Relaxed structures from a DFT study of these cases:
- an O vacancy with added H near the interface of amorphous SiO2 on amorphous InGaZnO4
- an O vacancy near the interface of amorphous SiO2 on amorphous InGaZnO4

They can include metastable forms and reference structures, such as a clean host or a free molecule. Learned potentials proposed many of the starting structures, and made any amorphous part.

A periodic cell (Ga20HIn20O149Si35Zn20, charge +3), relaxed in r2SCAN:
245
Lattice="11 0 0 0 11 0 0 0 26.3236" pbc="T T T"
Si 9.317 10.115 0.109
O 7.622 9.993 0.196
O 4.704 10.289 0.171
O 9.773 0.569 0.51
O 6.728 1.923 0.466
Zn 0.466 5.814 0.522
O 1.556 7.497 0.522
Zn 8.846 2.166 0.608
O 4.642 3.773 0.62
Ga 6.277 0.181 0.724
O 2.147 2.524 0.743
O 2.035 10.414 0.831
In 5.408 5.823 0.908
O 9.566 6.043 0.997
O 6.635 7.5 1.172
O 10.013 9.06 1.166
Ga 0.912 8.796 1.841
Zn 3.033 3.905 1.948
In 8.635 7.596 1.874
In 1.885 1.038 2.184
O 9.108 3.295 2.162
O 1.116 4.795 2.171
O 6.051 10.86 2.504
Zn 4.598 9.456 2.589
O 4.323 5.475 2.697
Ga 10.741 3.685 2.837
O 2.712 8.513 2.811
O 10.987 7.573 3.108
O 6.025 2.93 3.201
O 0.716 10.299 3.183
O 3.497 10.995 3.333
O 0.538 2.121 3.388
Zn 7.878 2.581 3.402
O 3.2 2.609 3.457
Zn 3.689 7.065 3.697
O 8.172 8.589 3.657
Ga 5.577 4.599 3.789
Zn 0.866 6.001 3.786
Zn 7.455 10.357 3.783
O 7.039 5.719 3.919
In 5.042 1.277 3.987
Ga 2.264 9.86 4.121
O 8.57 0.927 4.161
O 5.125 8.33 4.218
O 10.413 4.649 4.468
In 10.647 0.661 4.606
Zn 6.842 7.505 4.789
In 9.974 8.261 4.791
O 2.418 6.239 4.953
Ga 2.528 2.239 5.132
In 8.454 5.033 5.338
O 6.251 10.987 5.261
O 1.718 0.607 5.442
O 4.811 4.68 5.486
O 7.351 3.26 5.59
O 2.597 9.09 5.723
O 10.139 10.014 5.8
O 4.218 1.924 5.931
O 8.626 7.032 5.91
Zn 5.087 9.454 5.869
In 7.966 1.268 6.246
O 10.167 1.952 6.234
Zn 10.898 3.746 6.217
Ga 3.148 5.008 6.204
O 0.213 7.193 6.201
O 1.902 3.603 6.297
Ga 1.961 7.565 6.502
Ga 5.71 3.56 6.715
O 6.181 8.025 6.862
O 9.515 4.841 7.291
In 2.031 10.571 7.265
O 3.129 6.409 7.444
O 6.193 1.874 7.513
Ga 9.969 6.728 7.505
O 4.26 10.21 7.507
Ga 4.553 1.044 7.644
O 6.59 4.958 7.709
Zn 9.897 9.992 7.71
Zn 5.311 6.536 7.84
O 7.894 10.671 7.803
Ga 7.438 8.815 7.947
O 4.1 3.966 7.973
Zn 10.51 1.776 8.224
O 8.622 2.235 8.322
O 9.178 8.236 8.342
O 1.723 8.688 8.257
O 0.329 0.038 8.442
O 2.815 1.326 8.382
Ga 2.497 3.139 8.477
Ga 8.033 4.022 8.521
O 0.676 3.316 8.81
O 0.359 6.259 8.847
Ga 7.105 1.192 9.11
In 2.251 7.021 9.437
O 4.399 7.523 9.401
O 5.158 0.692 9.604
Ga 10.791 4.713 9.645
In 4.762 9.618 9.579
O 6.758 8.835 9.691
O 6.81 3.099 9.813
Zn 5.115 3.938 9.891
O 8.953 4.922 9.883
Zn 0.987 9.658 9.939
O 3.292 3.227 10.341
O 7.774 0.499 10.698
O 2.951 10.107 10.718
In 3.253 1.165 10.818
O 6.16 5.618 10.834
O 10.358 10.165 10.838
In 8.388 9.453 10.87
Ga 4.961 6.917 11.071
O 3.28 5.939 11.203
O 1.431 8.037 11.211
O 9.803 2.405 11.31
Ga 7.96 5.626 11.32
O 0.478 4.94 11.366
In 7.754 2.425 11.579
Ga 10.603 0.807 11.673
Zn 2.208 4.074 11.652
O 1.327 1.511 11.819
O 8.89 7.168 11.755
H 2.818 6.345 11.979
O 4.785 8.407 12.113
In 0.039 6.911 12.289
O 5.871 2.519 12.446
Zn 10.252 3.841 12.591
O 8.117 4.304 12.605
In 2.73 9.052 12.713
O 7.613 9.401 12.801
O 3.652 1.159 12.947
O 9.934 0.075 13.337
O 5.952 0.08 13.543
Si 5.139 1.498 13.52
O 2.159 6.769 13.492
Ga 5.771 9.2 13.547
O 2.4 4.073 13.591
Zn 7.927 0.115 13.73
O 10.41 5.508 13.743
Zn 8.533 7.917 13.665
O 10.448 8.413 13.669
O 1.362 10.285 13.777
In 1.785 1.627 13.923
O 10.855 2.662 14.087
Si 10.81 9.923 14.121
O 8.213 1.997 14.162
In 6.739 3.637 14.285
Si 2.486 5.464 14.331
O 4.036 9.258 14.466
O 6.694 8.041 14.686
O 6.149 5.472 14.789
O 5.24 2.334 14.875
Si 9.549 2.469 15.01
Si 9.762 5.414 15.211
O 8.57 6.535 15.345
O 9.008 3.976 15.457
Si 6.894 6.67 15.525
O 3.156 5.618 15.735
O 10.313 10.031 15.665
O 2.149 1.849 15.864
Si 4.078 9.631 16.08
O 0.007 5.554 16.212
O 9.832 1.536 16.276
O 5.378 10.575 16.253
O 7.896 10.82 16.454
O 2.751 10.383 16.587
Si 9.502 10.994 16.688
O 4.351 8.311 16.951
Si 2.455 0.911 17.123
O 4.393 3.741 17.119
O 6.531 6.825 17.076
Si 6.494 0.178 17.243
Si 3.437 5.012 17.257
O 6.29 1.778 17.42
O 1.944 4.727 17.809
Si 0.466 5.405 17.765
Si 5.22 7.336 17.902
O 3.753 1.38 17.988
Si 4.929 2.481 17.989
O 1.217 0.923 18.154
O 4.22 6.089 18.159
O 9.924 10.694 18.198
O 0.516 6.922 18.312
O 10.402 4.494 18.55
O 6.46 10.495 18.704
Si 10.918 0.667 19.06
O 5.785 8.028 19.25
O 10.036 1.998 19.321
O 5.299 3.02 19.468
O 2.551 8.065 19.587
Si 10.254 3.505 19.832
Si 1.107 7.348 19.752
Si 5.855 9.55 19.869
O 4.314 9.889 20.243
O 0.341 0.003 20.45
O 3.092 4.003 20.457
O 0.128 8.38 20.512
O 1.29 5.998 20.605
O 0.611 3.49 20.694
Si 4.667 3.806 20.721
O 9.025 4.029 20.756
Si 3.312 8.773 20.841
O 5.282 5.299 20.891
Si 1.734 4.543 21.123
O 6.674 9.72 21.241
Si 0.612 9.696 21.345
O 4.064 7.612 21.698
O 2.181 9.518 21.722
O 4.895 2.974 22.082
Si 5.021 6.367 22.079
Si 8.769 3.922 22.348
O 6.479 6.932 22.447
O 7.477 3.015 22.634
O 1.893 4.673 22.719
O 10.813 9.826 22.719
Si 6.714 10.331 22.765
O 6.024 0.791 22.86
O 8.904 8.019 22.875
Si 6.045 2.382 23.044
O 10.13 3.377 23.026
O 8.529 5.381 23.086
O 8.295 10.579 23.068
O 4.356 5.547 23.34
Si 7.852 6.867 23.251
Si 9.418 9.477 23.406
O 6.049 9.353 23.849
Si 2.908 5.043 23.906
O 5.698 2.8 24.578
Si 10.564 3.415 24.589
O 2.351 6.335 24.735
O 0.731 2.329 24.841
O 2.966 3.694 24.822
O 7.578 6.931 24.864
O 9.684 9.477 24.995
O 2.827 9.088 25.088
O 2.985 0.913 25.176
O 10.904 4.912 25.169
O 9.128 3.165 25.346
Si 2.238 2.366 25.443
In 8.709 5.261 25.637
In 6.195 8.451 25.639
Si 2.752 7.571 25.703
Si 3.121 10.462 25.927
Si 5.929 3.212 26.118
O 4.306 7.288 26.186
O 6.859 4.558 26.293

A periodic cell (Ga20HIn20O149Si35Zn20, net moment 1 μB), relaxed in r2SCAN:
245
Lattice="11 0 0 0 11 0 0 0 26.3236" pbc="T T T"
Si 9.319 10.098 0.105
O 4.739 10.311 0.063
O 7.627 10.004 0.16
O 9.781 0.565 0.447
O 6.731 1.923 0.413
O 1.542 7.498 0.501
Zn 8.842 2.154 0.622
O 4.638 3.772 0.582
Zn 0.469 5.797 0.566
Ga 6.275 0.186 0.704
O 2.143 2.53 0.711
O 2.079 10.452 0.787
In 5.41 5.825 0.938
O 9.57 6.024 1.006
O 6.677 7.477 1.147
O 9.995 9.046 1.167
In 8.66 7.564 1.938
Ga 0.89 8.746 1.887
Zn 2.995 3.913 1.952
In 1.865 1.032 2.168
O 9.048 3.265 2.176
O 1.072 4.771 2.19
O 6.033 10.837 2.464
Zn 4.579 9.43 2.623
O 4.278 5.452 2.672
O 2.654 8.493 2.811
Ga 10.686 3.662 2.856
O 5.994 2.918 3.148
O 10.921 7.513 3.094
O 0.695 10.289 3.126
O 0.47 2.079 3.35
O 3.482 10.965 3.293
O 3.143 2.566 3.399
Zn 7.846 2.552 3.472
Zn 3.636 7.043 3.714
O 8.162 8.597 3.683
Ga 5.544 4.579 3.777
Zn 7.389 10.338 3.809
O 7.006 5.706 3.885
Zn 0.794 5.951 3.884
In 5 1.273 3.953
Ga 2.221 9.882 4.127
O 8.548 0.87 4.194
O 5.1 8.29 4.176
O 10.345 4.591 4.485
In 10.622 0.638 4.63
Zn 6.813 7.485 4.807
In 9.96 8.227 4.819
O 2.398 6.2 4.942
Ga 2.489 2.251 5.105
O 6.154 10.972 5.226
O 1.727 0.586 5.372
O 4.758 4.662 5.448
In 8.391 5.011 5.351
O 7.287 3.214 5.559
O 2.618 9.057 5.689
O 10.526 9.903 5.81
O 4.197 1.957 5.872
O 8.591 7.017 5.891
Zn 5.007 9.424 5.86
O 0.203 7.054 6.147
O 1.805 3.608 6.187
Ga 3.105 4.968 6.243
In 7.903 1.25 6.296
O 10.096 1.881 6.292
Zn 10.825 3.687 6.297
Ga 1.927 7.555 6.499
Ga 5.619 3.538 6.697
O 6.158 8.007 6.791
In 1.921 10.523 7.23
O 9.416 4.814 7.29
O 3.153 6.431 7.403
O 6.099 1.845 7.515
Ga 9.986 6.665 7.517
O 4.213 10.204 7.493
O 8.031 10.533 7.533
Ga 4.437 1.035 7.584
O 6.508 4.955 7.659
Zn 9.925 9.904 7.664
Zn 5.252 6.586 7.824
O 3.953 3.939 7.897
Ga 7.451 8.779 7.861
O 2.7 1.294 8.222
O 1.642 8.625 8.196
Zn 10.36 1.699 8.319
O 9.175 8.156 8.323
O 8.474 2.253 8.383
Ga 2.403 3.068 8.533
Ga 7.939 4.072 8.539
O 0.272 10.996 8.489
O 0.562 3.268 8.761
O 0.367 6.161 8.788
Ga 6.833 1.403 9.231
In 2.272 6.961 9.412
O 4.414 7.631 9.351
O 5.017 0.754 9.618
O 6.776 8.978 9.588
In 4.732 9.668 9.581
Ga 10.771 4.679 9.677
O 6.612 3.234 9.851
Zn 4.894 4.176 9.917
O 8.927 4.843 9.93
Zn 0.956 9.634 9.98
O 3.166 3.102 10.315
O 7.657 0.608 10.68
O 3.493 5.672 10.701
O 2.895 10.103 10.723
O 6.26 5.796 10.797
In 8.37 9.57 10.786
O 10.339 10.229 10.906
In 3.178 1.13 10.954
Ga 4.882 6.907 11.032
O 1.41 7.985 11.119
Ga 7.997 5.71 11.341
O 9.789 2.387 11.415
O 0.477 4.928 11.374
In 7.744 2.557 11.556
Zn 2.345 4.333 11.585
O 9.003 7.192 11.709
Ga 10.633 0.81 11.833
O 1.319 1.52 11.97
O 4.762 8.435 12.059
In 0.163 6.879 12.392
O 5.914 2.524 12.529
Zn 10.289 3.86 12.622
O 8.056 4.372 12.648
In 2.709 8.879 12.736
O 7.602 9.447 12.727
O 3.671 1.207 13.04
H 4.405 5.786 13.421
O 9.955 0.052 13.459
O 2.483 4.17 13.511
O 2.147 6.854 13.478
Zn 8.538 7.914 13.521
Ga 5.791 9.166 13.486
O 5.967 0.067 13.594
Si 5.175 1.495 13.582
Zn 7.949 0.151 13.668
O 10.311 5.507 13.748
O 10.408 8.376 13.732
O 1.393 10.123 13.769
In 1.917 2.067 13.957
Si 3.062 5.62 14.042
O 10.864 2.702 14.138
O 8.235 2.011 14.235
Si 10.863 9.863 14.177
In 6.762 3.649 14.335
O 6.73 7.802 14.423
O 4.128 9.196 14.5
O 5.27 2.319 14.943
Si 9.573 2.485 15.069
O 6.281 5.313 15.304
Si 9.788 5.429 15.257
O 8.648 6.57 15.5
O 9.057 3.982 15.55
O 3.266 5.663 15.643
Si 6.998 6.692 15.59
O 10.411 10 15.745
O 2.146 2.021 15.939
Si 4.107 9.678 16.067
O 0.055 5.587 16.216
O 9.876 1.524 16.319
O 5.45 10.558 16.283
O 2.797 10.52 16.471
O 7.962 10.79 16.533
Si 9.572 10.975 16.717
O 6.594 7.26 17.039
Si 2.504 1 17.105
O 4.438 3.754 17.095
Si 3.543 5.082 17.126
O 4.231 8.44 17.088
Si 6.551 0.182 17.268
O 6.356 1.786 17.436
Si 0.573 5.454 17.725
O 2.07 4.841 17.783
Si 5.232 7.464 17.893
O 3.815 1.405 17.989
Si 4.986 2.514 17.957
O 4.386 6.106 18.064
O 1.299 0.929 18.183
O 9.993 10.701 18.242
O 0.569 6.967 18.311
O 10.539 4.524 18.553
O 6.473 10.534 18.75
Si 10.99 0.688 19.068
O 10.113 2.025 19.32
O 5.754 8.069 19.313
O 5.355 3.061 19.444
O 2.601 8.095 19.62
Si 1.151 7.38 19.748
Si 10.335 3.535 19.814
Si 5.872 9.589 19.907
O 4.344 9.94 20.339
O 3.131 4.033 20.44
O 0.403 0.042 20.478
O 0.17 8.413 20.511
O 1.323 6.031 20.609
O 0.662 3.509 20.723
Si 4.705 3.832 20.689
O 9.085 4.052 20.721
O 5.312 5.324 20.893
Si 3.346 8.796 20.885
Si 1.781 4.577 21.114
O 6.728 9.747 21.259
Si 0.646 9.722 21.358
O 4.076 7.622 21.741
O 2.204 9.527 21.765
O 4.926 2.98 22.044
Si 5.051 6.382 22.089
Si 8.801 3.945 22.309
O 6.507 6.959 22.433
O 7.503 3.037 22.578
O 1.944 4.713 22.706
O 10.831 9.848 22.723
O 8.927 8.041 22.848
Si 6.749 10.349 22.783
O 6.061 0.812 22.865
Si 6.075 2.408 23.018
O 10.14 3.393 23.019
O 8.557 5.406 23.025
O 8.328 10.603 23.096
Si 7.882 6.882 23.234
O 4.406 5.55 23.351
Si 9.441 9.485 23.414
O 6.085 9.353 23.844
Si 2.945 5.062 23.908
O 5.728 2.848 24.538
Si 10.57 3.431 24.586
O 2.384 6.354 24.721
O 0.745 2.346 24.802
O 2.982 3.701 24.796
O 7.612 6.934 24.84
O 9.707 9.443 24.997
O 2.997 0.932 25.114
O 2.833 9.095 25.064
O 10.914 4.926 25.162
O 9.143 3.168 25.349
Si 2.249 2.374 25.421
In 8.712 5.265 25.657
Si 2.756 7.589 25.708
In 6.208 8.456 25.65
Si 3.143 10.485 25.886
Si 5.934 3.226 26.097
O 4.309 7.306 26.201
O 6.859 4.571 26.278

A periodic cell (Ga20HIn20O149Si35Zn20, charge +3), relaxed in r2SCAN:
245
Lattice="11 0 0 0 11 0 0 0 26.3236" pbc="T T T"
Si 9.316 10.107 0.11
O 7.621 9.987 0.2
O 4.709 10.284 0.16
O 9.777 0.561 0.504
O 6.731 1.917 0.472
Zn 0.466 5.812 0.524
O 1.557 7.494 0.52
Zn 8.851 2.158 0.604
O 4.643 3.766 0.62
Ga 6.276 0.175 0.725
O 2.147 2.521 0.743
O 2.041 10.41 0.831
In 5.406 5.817 0.905
O 9.565 6.042 0.995
O 6.632 7.494 1.169
O 10.012 9.054 1.169
Ga 0.914 8.791 1.842
Zn 3.033 3.903 1.948
In 8.63 7.591 1.873
In 1.886 1.035 2.183
O 9.113 3.296 2.151
O 1.118 4.795 2.173
O 6.046 10.854 2.504
Zn 4.597 9.45 2.597
O 4.323 5.474 2.696
Ga 10.741 3.687 2.836
O 2.711 8.508 2.817
O 10.991 7.568 3.108
O 6.023 2.934 3.199
O 0.714 10.297 3.181
O 3.496 10.992 3.334
O 0.54 2.124 3.389
Zn 7.876 2.589 3.387
O 3.197 2.604 3.453
Zn 3.687 7.059 3.705
O 8.169 8.588 3.654
Ga 5.577 4.602 3.793
Zn 0.872 5.999 3.792
Zn 7.459 10.36 3.779
O 7.04 5.722 3.923
In 5.038 1.28 3.982
O 8.567 0.936 4.146
Ga 2.261 9.86 4.123
O 5.124 8.326 4.223
O 10.407 4.652 4.465
In 10.642 0.664 4.6
Zn 6.846 7.507 4.792
In 9.975 8.262 4.783
O 2.421 6.231 4.964
Ga 2.517 2.239 5.127
In 8.451 5.035 5.348
O 6.255 10.994 5.257
O 1.709 0.604 5.441
O 4.808 4.678 5.486
O 7.347 3.265 5.591
O 2.599 9.093 5.726
O 10.108 10.022 5.783
O 4.209 1.919 5.92
O 8.634 7.034 5.912
Zn 5.095 9.459 5.865
In 7.961 1.274 6.234
O 10.154 1.955 6.232
Zn 10.893 3.749 6.209
Ga 3.15 4.997 6.228
O 0.218 7.211 6.199
O 1.89 3.6 6.293
Ga 1.969 7.563 6.501
Ga 5.709 3.574 6.725
O 6.198 8.041 6.859
O 9.526 4.847 7.3
In 2.038 10.573 7.266
O 3.133 6.417 7.448
O 6.19 1.884 7.508
Ga 9.975 6.74 7.501
O 4.271 10.217 7.501
Ga 4.553 1.051 7.625
O 6.597 4.98 7.691
Zn 9.903 10.005 7.693
Zn 5.322 6.55 7.835
O 7.896 10.691 7.801
Ga 7.45 8.83 7.949
O 4.085 3.976 7.963
Zn 10.506 1.788 8.219
O 8.619 2.255 8.334
O 9.191 8.254 8.338
O 1.732 8.693 8.268
O 0.329 0.049 8.429
O 2.824 1.324 8.378
Ga 2.501 3.137 8.491
Ga 8.015 4.036 8.528
O 0.679 3.314 8.841
O 0.357 6.272 8.846
Ga 7.11 1.199 9.099
In 2.263 7.014 9.44
O 4.427 7.548 9.377
O 5.172 0.69 9.603
Ga 10.771 4.731 9.63
In 4.78 9.621 9.566
O 6.786 8.854 9.695
O 6.78 3.116 9.81
O 8.934 4.938 9.883
Zn 0.989 9.66 9.93
Zn 5.086 3.962 9.989
O 3.276 3.213 10.353
O 7.777 0.515 10.693
O 2.952 10.124 10.712
In 3.322 1.158 10.812
O 10.387 10.215 10.849
O 6.158 5.635 10.852
In 8.415 9.48 10.873
O 3.306 5.931 11.102
Ga 4.946 6.931 11.058
O 1.437 8.051 11.217
O 9.791 2.429 11.324
Ga 7.958 5.649 11.323
O 0.437 4.929 11.365
In 7.735 2.437 11.565
Zn 1.937 3.729 11.645
Ga 10.618 0.853 11.689
O 1.344 1.642 11.825
O 8.912 7.173 11.764
H 2.815 6.189 11.916
O 4.793 8.431 12.093
In 0.074 6.9 12.306
O 5.849 2.513 12.435
Zn 10.18 3.868 12.618
O 8.091 4.313 12.606
In 2.739 9.061 12.69
O 7.633 9.413 12.803
O 3.645 1.127 12.956
O 9.941 0.099 13.336
O 5.958 0.081 13.539
Si 5.133 1.49 13.518
O 2.156 6.68 13.45
Ga 5.778 9.202 13.533
O 2.378 3.979 13.561
Zn 7.933 0.123 13.736
Zn 8.551 7.921 13.66
O 10.47 8.429 13.663
O 1.368 10.323 13.747
O 10.395 5.515 13.757
In 1.802 1.643 13.968
O 10.845 2.667 14.096
Si 10.823 9.942 14.11
O 8.204 2.005 14.173
In 6.727 3.635 14.291
Si 2.484 5.377 14.286
O 4.033 9.254 14.452
O 6.692 8.036 14.663
O 6.146 5.468 14.803
O 5.227 2.33 14.87
Si 9.541 2.476 15.023
Si 9.753 5.422 15.227
O 8.567 6.548 15.352
O 8.996 3.983 15.466
Si 6.89 6.677 15.521
O 3.155 5.539 15.691
O 10.335 10.049 15.658
O 2.142 1.869 15.91
Si 4.075 9.629 16.065
O 10.998 5.556 16.223
O 5.383 10.563 16.24
O 9.823 1.543 16.289
O 7.903 10.807 16.441
O 2.752 10.392 16.568
Si 9.507 10.994 16.685
O 4.332 8.31 16.941
Si 2.459 0.904 17.148
O 4.399 3.715 17.127
O 6.526 6.846 17.069
Si 6.5 0.159 17.234
Si 3.436 4.983 17.232
O 6.296 1.759 17.419
O 1.944 4.711 17.795
Si 0.471 5.399 17.768
Si 5.203 7.333 17.89
O 3.764 1.357 18.009
Si 4.939 2.462 18.001
O 4.21 6.077 18.12
O 1.227 0.894 18.183
O 9.922 10.687 18.195
O 0.532 6.915 18.316
O 10.406 4.49 18.556
O 6.467 10.47 18.691
Si 10.912 0.653 19.07
O 5.758 8.016 19.247
O 10.038 1.991 19.319
O 5.317 3.007 19.476
O 2.563 8.064 19.589
Si 10.255 3.497 19.834
Si 1.125 7.337 19.755
Si 5.855 9.538 19.864
O 4.32 9.894 20.247
O 3.092 3.963 20.453
O 0.142 8.36 20.522
O 0.312 10.986 20.466
O 1.319 5.983 20.597
O 0.61 3.481 20.698
Si 4.67 3.793 20.721
O 9.025 4.02 20.758
Si 3.319 8.777 20.845
O 5.26 5.297 20.882
Si 1.743 4.524 21.121
O 6.682 9.707 21.232
Si 0.613 9.681 21.354
O 4.067 7.617 21.706
O 2.186 9.524 21.72
O 4.905 2.972 22.087
Si 5.018 6.363 22.077
Si 8.773 3.913 22.351
O 6.482 6.917 22.435
O 7.485 3.002 22.638
O 1.903 4.662 22.716
O 10.823 9.8 22.734
Si 6.722 10.32 22.756
O 6.031 0.78 22.852
O 8.903 8.007 22.874
Si 6.052 2.37 23.046
O 10.137 3.373 23.026
O 8.53 5.371 23.088
O 8.305 10.568 23.057
Si 7.849 6.856 23.25
O 4.359 5.544 23.341
Si 9.419 9.462 23.409
O 6.06 9.34 23.841
Si 2.911 5.039 23.906
O 5.704 2.785 24.581
Si 10.567 3.411 24.59
O 2.349 6.332 24.73
O 0.735 2.325 24.84
O 2.969 3.691 24.823
O 7.571 6.92 24.861
O 9.675 9.461 24.998
O 2.827 9.085 25.085
O 2.987 0.91 25.175
O 10.906 4.908 25.172
O 9.129 3.16 25.343
Si 2.241 2.362 25.443
In 8.709 5.255 25.638
In 6.193 8.447 25.636
Si 2.751 7.567 25.7
Si 3.124 10.458 25.924
Si 5.931 3.204 26.12
O 4.306 7.282 26.182
O 6.859 4.551 26.294

A periodic cell (Ga20HIn20O149Si35Zn20, charge +1), relaxed in r2SCAN:
245
Lattice="11 0 0 0 11 0 0 0 26.3236" pbc="T T T"
Si 9.363 10.128 0.047
O 7.676 10.04 0.19
O 9.876 0.589 0.333
Zn 0.519 5.828 0.428
O 6.752 1.938 0.466
Zn 8.889 2.138 0.469
O 1.577 7.541 0.543
O 2.115 2.554 0.639
O 4.654 3.804 0.567
Ga 6.28 0.19 0.703
O 2.212 10.482 0.823
In 5.454 5.838 0.946
O 9.633 6.083 0.903
O 6.715 7.489 1.109
O 10.064 9.104 1.117
In 8.723 7.619 1.81
O 9.03 3.371 1.936
Zn 2.967 3.932 1.866
Ga 0.868 8.798 1.901
In 1.836 1.082 2.121
O 1.043 4.814 2.099
O 5.923 10.839 2.454
O 4.21 5.492 2.627
Ga 10.619 3.727 2.734
Zn 4.456 9.499 2.679
O 2.59 8.564 2.896
Zn 7.742 2.671 3.115
O 5.877 2.933 3.106
O 10.827 7.62 3.126
O 0.639 10.383 3.074
O 0.387 2.144 3.226
O 3.079 2.566 3.3
O 8.083 8.682 3.468
O 3.428 10.991 3.454
O 6.941 5.651 3.627
Zn 3.565 7.049 3.645
Zn 0.67 5.982 3.716
Zn 7.433 10.456 3.7
Ga 5.441 4.58 3.763
O 8.426 1.093 3.979
In 4.958 1.308 3.996
Ga 2.084 9.986 4.192
O 10.187 4.692 4.328
O 5.006 8.323 4.26
Zn 6.731 7.481 4.373
In 10.475 0.746 4.5
O 2.251 6.243 4.833
In 9.735 8.281 4.825
Ga 2.372 2.308 5.007
O 6.253 0.045 5.215
In 8.253 5.076 5.269
O 1.527 0.691 5.357
O 4.714 4.836 5.428
O 7.101 3.347 5.546
O 9.727 10.138 5.643
O 8.183 7.111 5.698
O 4.063 2.026 5.81
O 1.885 9.147 5.763
O 1.639 3.758 5.855
Zn 5.184 9.508 5.877
O 9.961 2.027 6.117
In 7.812 1.398 6.179
Zn 10.729 3.814 6.176
Ga 3.008 4.962 6.21
O 10.933 7.161 6.199
Ga 1.739 7.431 6.222
Ga 5.532 3.644 6.736
O 3.93 10.399 7.11
O 9.296 4.899 7.174
O 2.93 6.533 7.311
O 5.704 8.243 7.34
In 1.752 10.708 7.269
O 5.989 1.933 7.509
Ga 4.325 1.159 7.573
Ga 9.811 6.68 7.611
Zn 9.599 10.071 7.588
O 3.834 4.021 7.683
O 6.457 4.966 7.775
O 7.621 10.615 7.846
Zn 5.115 6.412 7.935
Zn 10.373 1.859 8.167
O 8.437 2.194 8.221
O 8.999 8.251 8.191
Ga 7.232 8.787 8.159
O 0.027 0.058 8.314
O 2.686 1.467 8.43
Ga 7.877 3.974 8.583
O 2.039 8.955 8.593
O 0.551 3.323 8.677
Ga 2.538 3.337 8.859
O 0.106 6.392 8.894
Ga 6.904 1.052 9.062
In 4.145 9.455 9.082
O 5.045 0.372 9.415
In 2.141 6.923 9.365
O 4.325 7.357 9.569
Ga 10.907 4.737 9.693
O 2.236 4.944 9.834
O 6.77 2.992 9.891
O 8.961 4.814 9.86
O 6.868 8.509 9.989
Zn 1.094 9.546 10.225
O 7.713 0.363 10.612
O 3.616 3.015 10.573
Zn 5.345 3.839 10.88
Ga 5.649 7.378 10.879
O 3.001 10.011 10.92
O 10.473 10.175 10.942
In 3.405 1.01 10.987
In 8.518 9.415 10.987
O 6.26 5.662 11.052
O 1.519 7.835 11.223
O 9.876 2.246 11.438
Ga 8.117 5.565 11.359
In 7.857 2.236 11.537
O 0.289 4.856 11.511
Zn 2.179 4.09 11.586
O 8.977 7.138 11.777
Ga 10.809 0.753 11.874
O 1.475 1.557 11.936
O 4.981 8.336 12.265
O 5.95 2.468 12.428
In 0.267 6.773 12.51
O 8.134 4.17 12.599
Zn 10.198 3.777 12.692
In 2.901 8.741 12.808
O 7.783 9.424 12.926
O 3.778 1.127 13.123
H 4.499 5.62 13.376
O 10.135 0.017 13.505
O 2.539 4.081 13.476
O 2.262 6.749 13.535
O 6.125 0.087 13.641
Si 5.281 1.479 13.598
Ga 5.937 9.175 13.635
Zn 8.645 7.807 13.663
O 10.189 5.521 13.813
O 10.511 8.321 13.76
O 1.534 10.02 13.785
Zn 8.114 0.074 13.911
In 2.016 2.001 13.986
Si 3.178 5.494 14.041
O 10.968 2.7 14.174
Si 0.006 9.796 14.212
O 8.367 1.962 14.292
In 6.957 3.639 14.377
O 4.237 9.18 14.572
O 6.896 7.864 14.65
O 5.425 2.374 14.907
Si 9.702 2.447 15.128
O 6.418 5.328 15.261
Si 9.85 5.394 15.365
O 9.136 3.925 15.631
O 3.387 5.524 15.641
Si 7.112 6.668 15.736
O 8.759 6.533 15.751
O 10.518 9.933 15.777
O 2.259 1.971 15.967
Si 4.198 9.656 16.133
O 0.21 5.502 16.19
O 10.027 1.465 16.347
O 5.532 10.565 16.302
O 2.878 10.474 16.548
O 8.065 10.78 16.498
Si 9.685 10.922 16.738
O 4.575 3.712 17.148
O 4.36 8.419 17.142
Si 2.587 0.965 17.157
Si 3.627 5.003 17.152
O 6.659 7.117 17.202
Si 6.655 0.146 17.286
O 6.453 1.742 17.5
Si 0.686 5.418 17.72
O 2.151 4.739 17.792
O 3.9 1.372 18.038
Si 5.082 2.469 18.029
Si 5.277 7.401 17.987
O 4.382 6.071 18.112
O 1.369 0.911 18.221
O 0.716 6.952 18.25
O 10.06 10.677 18.274
O 10.589 4.552 18.535
O 6.601 10.432 18.733
Si 0.042 0.696 19.089
O 10.168 2.044 19.292
O 5.782 8.017 19.405
O 5.421 3.016 19.52
O 2.693 8.143 19.585
Si 1.256 7.402 19.694
Si 10.361 3.558 19.789
Si 5.953 9.559 19.924
O 4.436 9.968 20.344
O 0.257 8.43 20.446
O 0.413 0.073 20.519
O 3.149 3.97 20.457
O 1.437 6.056 20.558
O 0.669 3.562 20.721
Si 4.723 3.807 20.729
O 9.078 4.062 20.658
O 5.295 5.315 20.911
Si 3.412 8.834 20.87
Si 1.82 4.597 21.103
Si 0.7 9.722 21.339
O 6.817 9.75 21.261
O 2.264 9.57 21.733
O 4.093 7.647 21.75
O 4.923 2.986 22.105
Si 5.059 6.399 22.088
Si 8.805 3.959 22.248
O 6.522 6.968 22.405
O 7.512 3.053 22.541
O 1.965 4.78 22.696
O 10.896 9.781 22.717
O 8.939 8.041 22.804
Si 6.825 10.364 22.774
O 6.114 0.813 22.865
O 10.161 3.405 22.924
Si 6.109 2.407 23.027
O 8.571 5.412 22.984
O 8.406 10.628 23.074
Si 7.896 6.887 23.201
O 4.423 5.598 23.378
Si 9.482 9.468 23.376
O 6.174 9.356 23.831
Si 2.965 5.086 23.91
Si 10.587 3.438 24.485
O 5.792 2.828 24.561
O 0.758 2.351 24.709
O 3.01 3.698 24.754
O 2.4 6.34 24.796
O 7.629 6.927 24.811
O 9.702 9.401 24.967
O 3.002 0.937 25.072
O 10.927 4.923 25.085
O 2.845 9.104 25.065
O 9.141 3.178 25.223
Si 2.249 2.38 25.354
In 8.729 5.254 25.608
In 6.237 8.469 25.629
Si 2.786 7.611 25.738
Si 3.194 10.505 25.852
Si 5.96 3.236 26.11
O 4.335 7.34 26.236
O 6.893 4.573 26.299
O 4.804 10.333 26.281
